Relaxed crystal structures

LiMn2Si (Fm-3m), relaxed in r2SCAN:
{"group": "Fm-3m", "cell": {"a": 5.885}, "sites": [["Si", "4a", 0, 0, 0], ["Li", "4b", 0.5, 0.5, 0.5], ["Mn", "8c", 0.25, 0.25, 0.25]]}

Mn2NiGe (I4/mmm), relaxed in r2SCAN:
{"group": "I4/mmm", "cell": {"a": 3.784, "c": 7.359}, "sites": [["Mn", "4d", 0, 0.5, 0.25], ["Ni", "2a", 0, 0, 0], ["Ge", "2b", 0, 0, 0.5]]}

LaMnNiSi2 (P4/nmm), relaxed in r2SCAN:
{"group": "P4/nmm", "origin": 2, "cell": {"a": 4.134, "c": 10.179}, "sites": [["Mn", "2a", 0.75, 0.25, 0], ["Ni", "2b", 0.75, 0.25, 0.5], ["La", "2c", 0.25, 0.25, 0.2647], ["Si", "2c", 0.25, 0.25, 0.6057], ["Si", "2c", 0.25, 0.25, 0.8579]]}
